Relaxed structures: Cd2HgAsI3

In Cd2HgAsI3, one Cd atom in 8 (site 2 of 2) was replaced by Cu, In or Au. All runs used one cell of 28 atoms, in which the atoms and the lattice relaxed.

Cd2HgAsI3 (Pm), relaxed in PBEsol:
{"group": "Pm", "cell": {"a": 7.393, "b": 4.55, "c": 7.758, "beta": 90.28}, "sites": [["As", "1b", 0.0809, 0.5, 0.8933], ["Cd", "1b", 0.4284, 0.5, 0.8639], ["Cd", "1b", 0.9396, 0.5, 0.5906], ["Hg", "1a", 0.0005, 0, 0.0079], ["I", "1a", 0.0754, 0, 0.4003], ["I", "1a", 0.5776, 0, 0.0457], ["I", "1b", 0.5678, 0.5, 0.529]]}

Cd2HgAsI3 (Pm), relaxed in HSE06:
{"group": "Pm", "cell": {"a": 7.589, "b": 4.602, "c": 7.978, "beta": 90.27}, "sites": [["As", "1b", 0.0831, 0.5, 0.8908], ["Cd", "1b", 0.426, 0.5, 0.8653], ["Cd", "1b", 0.9401, 0.5, 0.5941], ["Hg", "1a", 0.0088, 0, 0.0006], ["I", "1a", 0.0621, 0, 0.4009], ["I", "1a", 0.5771, 0, 0.0382], ["I", "1b", 0.5727, 0.5, 0.5407]]}

Cu substituting for Cd (site 2 of 2) in Cd2HgAsI3 (Pm), 1 in 8, relaxed in r2SCAN:
28
Lattice="-7.4855 0 7.9641 7.3812 0 8.023 7.4333 8.8973 0.0294" pbc="T T T"
Cd -0.418 2.238 3.321
Cd 6.868 6.673 3.331
I 4.093 6.673 3.447
I 4.209 2.196 3.666
I 0.552 4.433 4.934
I 7.928 4.472 4.917
I 7.928 8.874 4.917
I -3.213 0.019 7.514
I 4.221 4.43 7.544
I -3.255 4.573 7.566
I 11.612 8.773 7.624
Hg 7.208 0.004 8.046
Hg -0.225 4.445 8.017
Hg 7.293 4.565 8.056
Hg 7.293 8.781 8.056
As 0.525 2.191 8.922
Cd 3.128 2.143 9.034
Cd -4.305 2.306 9.005
As 7.958 2.257 8.952
As 0.541 6.673 8.968
As 8.345 6.673 9.01
Cu 10.688 6.673 8.975
Cd 3.137 6.673 9.051
Cd -0.47 2.21 11.314
Cd 7.101 6.673 11.284
I 4.285 6.673 11.617
I 4.157 2.252 11.659
I 0.5 0.015 12.927

Cu substituting for Cd (site 2 of 2) in Cd2HgAsI3 (Pm), 1 in 8, relaxed in PBEsol:
28
Lattice="-7.3793 0 7.8262 7.3039 0 7.9098 7.3416 8.7461 0.0418" pbc="T T T"
Cd -0.421 2.199 3.272
Cd 6.778 6.56 3.3
I 4.031 6.56 3.433
I 4.149 2.159 3.666
I 0.586 4.36 4.866
I 7.865 4.397 4.869
I 7.865 8.723 4.869
I -3.148 0.021 7.378
I 4.193 4.352 7.419
I -3.192 4.502 7.433
I 11.491 8.618 7.516
Hg -0.238 4.366 7.818
Hg 7.103 0.007 7.86
Hg 7.173 4.511 7.882
Hg 7.173 8.608 7.882
As 0.534 2.144 8.771
As 7.875 2.229 8.813
As 0.55 6.56 8.822
Cd 3.113 2.106 8.928
Cd -4.229 2.267 8.887
Cd 3.123 6.56 8.939
As 8.29 6.56 8.879
Cu 10.622 6.56 8.87
Cd -0.459 2.174 11.14
Cd 7.012 6.56 11.11
I 4.112 2.214 11.534
I 4.237 6.56 11.491
I 0.548 0.013 12.734

Cu substituting for Cd (site 2 of 2) in Cd2HgAsI3 (Pm), 1 in 8, relaxed in HSE06:
28
Lattice="-7.5363 0 8.0553 7.4571 0 8.139 7.4967 8.8538 0.0419" pbc="T T T"
Cd -0.4 2.226 3.361
Cd 6.951 6.64 3.389
I 4.186 6.64 3.479
I 4.28 2.182 3.659
I 0.506 4.42 5.01
I 7.96 4.443 5.013
I 7.96 8.838 5.013
I -3.208 0.016 7.627
I 4.289 4.411 7.668
I -3.233 4.53 7.668
I 11.76 8.75 7.751
Hg -0.257 4.425 8.122
Hg 7.24 0.001 8.164
Hg 7.339 4.539 8.18
Hg 7.339 8.742 8.18
As 0.565 2.187 9.057
As 8.062 2.24 9.098
Cd -4.319 2.298 9.11
As 0.573 6.64 9.101
As 8.415 6.64 9.146
Cu 10.798 6.64 9.13
Cd 3.178 2.129 9.152
Cd 3.178 6.64 9.171
Cd 7.177 6.64 11.432
Cd -0.44 2.201 11.459
I 4.351 6.64 11.72
I 4.241 2.245 11.756
I 0.466 0.007 13.107

In substituting for Cd (site 2 of 2) in Cd2HgAsI3 (Pm), 1 in 8, relaxed in r2SCAN:
28
Lattice="-7.5527 0 7.7396 7.5968 0 7.9374 7.5748 9.3475 0.0989" pbc="T T T"
Cd -0.474 2.335 3.149
Cd 7.163 7.011 3.265
I 4.33 2.336 3.772
I 4.376 7.011 3.84
I 0.544 0.011 4.622
I 0.535 4.685 4.607
I 8.119 4.663 4.721
I -3.218 0.003 7.522
I -3.16 4.662 7.563
I 4.357 4.671 7.621
Hg -7.37 0.005 7.708
I 4.415 0.012 7.661
Hg 0.005 0.033 7.775
Hg 0.204 4.669 7.807
Hg 7.58 4.64 7.874
As 0.643 2.329 8.643
As 0.656 7.011 8.64
As 8.159 7.011 8.647
As 8.218 2.345 8.742
Cd -4.357 2.32 8.919
Cd 3.217 2.354 9.018
Cd 3.233 7.011 8.996
In 10.787 7.011 9.113
Cd -0.452 2.338 10.988
Cd 7.147 7.011 11.055
I 4.352 2.337 11.611
I 4.37 7.011 11.583
I 8.132 9.336 12.544

In substituting for Cd (site 2 of 2) in Cd2HgAsI3 (Pm), 1 in 8, relaxed in PBEsol:
28
Lattice="-7.3941 0 7.5904 7.5014 0 7.8469 7.4477 9.2044 0.1283" pbc="T T T"
Cd -0.47 2.305 3.118
Cd 7.016 6.903 3.269
I 4.24 2.288 3.768
I 4.283 6.903 3.883
I 0.569 0.014 4.571
I 0.562 4.614 4.564
I 8.017 4.588 4.699
I -3.024 4.535 7.375
Hg -7.279 0.007 7.504
I 4.424 0.067 7.503
I 4.349 4.615 7.495
I 4.349 9.192 7.495
Hg 0.014 0.033 7.603
Hg 0.169 4.595 7.632
Hg 7.462 4.569 7.732
As 0.682 2.292 8.517
As 0.672 6.903 8.517
As 8.13 2.311 8.645
As 8.061 6.903 8.554
Cd -4.21 2.276 8.762
Cd 3.237 2.326 8.89
Cd 3.228 6.903 8.885
In 10.693 6.903 9.013
Cd -0.416 2.298 10.836
Cd 7.053 6.903 10.936
I 4.293 2.315 11.487
I 4.309 6.903 11.467
I 8.063 9.192 12.411

In substituting for Cd (site 2 of 2) in Cd2HgAsI3 (Pm), 1 in 8, relaxed in HSE06:
28
Lattice="-7.6375 0 7.8698 7.689 0 8.0776 7.6632 9.3433 0.1039" pbc="T T T"
Cd -0.454 2.333 3.201
Cd 7.289 7.007 3.317
I 4.415 2.341 3.748
I 4.458 7.007 3.773
I 0.457 0.007 4.742
I 0.457 4.678 4.73
I 8.12 4.664 4.846
I -3.23 0.012 7.672
I -3.193 4.685 7.722
I 4.433 4.66 7.776
Hg -7.445 0.003 7.866
Hg -0.003 0.034 7.934
I 12.133 9.33 7.93
Hg 7.66 4.638 8.038
Hg 0.218 4.669 7.97
As 0.669 2.328 8.818
As 0.705 7.007 8.812
As 8.271 7.007 8.842
As 8.332 2.344 8.922
Cd -4.405 2.323 9.053
Cd 3.298 7.007 9.127
Cd 3.258 2.349 9.157
In 10.904 7.007 9.247
Cd -0.429 2.338 11.174
Cd 7.26 7.007 11.267
I 4.441 2.33 11.722
I 4.458 7.007 11.697
I 8.146 9.337 12.807

Au substituting for Cd (site 2 of 2) in Cd2HgAsI3 (Pm), 1 in 8, relaxed in r2SCAN:
28
Lattice="-7.6375 0 8.0372 7.4344 0 8.0019 7.536 8.8846 -0.0176" pbc="T T T"
Cd 7.175 6.663 3.221
Cd -0.377 2.233 3.3
I 4.353 2.254 3.57
I 4.447 6.663 3.872
I 0.602 0.003 4.887
I 8.138 4.439 4.87
I 0.472 4.482 4.883
I 4.213 0.033 7.43
I -3.323 4.409 7.448
I 4.318 4.478 7.524
I 4.318 8.849 7.524
Hg 14.567 8.871 7.947
Hg 0.017 0.104 7.987
Hg 7.553 4.338 7.969
Hg -0.505 4.456 7.982
As 8.152 2.086 8.948
As 0.501 6.663 8.859
As 7.938 6.663 8.936
Cd -4.298 2.22 8.974
Cd 3.238 2.222 8.957
As 0.616 2.356 8.966
Cd 3.111 6.663 8.962
Au 10.069 6.663 9.977
Cd -0.479 2.209 11.319
Cd 6.818 6.663 11.275
I 4.252 2.189 11.59
I 4.03 6.663 11.642
I 7.907 8.845 12.885

Au substituting for Cd (site 2 of 2) in Cd2HgAsI3 (Pm), 1 in 8, relaxed in PBEsol:
28
Lattice="-7.4949 0 7.85 7.3646 0 7.8812 7.4297 8.7588 0.0156" pbc="T T T"
Cd -0.398 2.199 3.245
Cd 7.084 6.569 3.191
I 4.267 2.191 3.597
I 4.394 6.569 3.859
I 0.651 0.008 4.795
I 0.51 4.422 4.798
I 8.081 4.371 4.81
I -3.259 4.42 7.362
I 4.309 4.39 7.378
I 4.309 8.748 7.378
I 11.6 8.718 7.393
Hg -0.442 4.386 7.746
Hg -0.025 0.094 7.759
Hg 7.405 4.286 7.775
Hg 14.418 8.752 7.778
As 0.554 6.569 8.667
As 8.062 2.072 8.8
Cd -4.202 2.209 8.826
Cd 3.228 2.17 8.841
As 0.632 2.308 8.784
Cd 3.137 6.569 8.82
As 7.911 6.569 8.774
Au 10.067 6.569 9.761
Cd -0.463 2.18 11.11
Cd 6.772 6.569 11.076
I 4.202 2.188 11.463
I 4.018 6.569 11.48
I 7.875 8.716 12.679

Au substituting for Cd (site 2 of 2) in Cd2HgAsI3 (Pm), 1 in 8, relaxed in HSE06:
28
Lattice="-7.7101 0 8.1341 7.491 0 8.0851 7.6006 8.8906 -0.0245" pbc="T T T"
Cd -0.353 2.231 3.329
Cd 7.235 6.668 3.263
I 4.431 2.253 3.539
I 4.503 6.668 3.897
I 8.151 4.442 4.938
I 0.41 4.488 4.939
I 0.551 0.003 4.962
I 4.292 0.083 7.494
I -3.308 4.362 7.518
I 4.348 4.499 7.635
I 4.348 8.837 7.635
Hg 14.692 8.887 8.03
Hg -0.018 0.085 8.091
Hg -0.509 4.449 8.08
Hg 7.583 4.36 8.066
As 8.226 2.101 9.043
Cd 3.258 2.228 9.04
As 0.485 6.668 8.983
Cd -4.343 2.217 9.064
As 0.626 2.344 9.067
Cd 3.103 6.668 9.061
As 8.021 6.668 9.077
Au 10.17 6.668 10.109
Cd -0.463 2.214 11.438
Cd 6.836 6.668 11.394
I 4.322 2.193 11.649
I 4.05 6.668 11.728
I 7.901 8.848 13.024
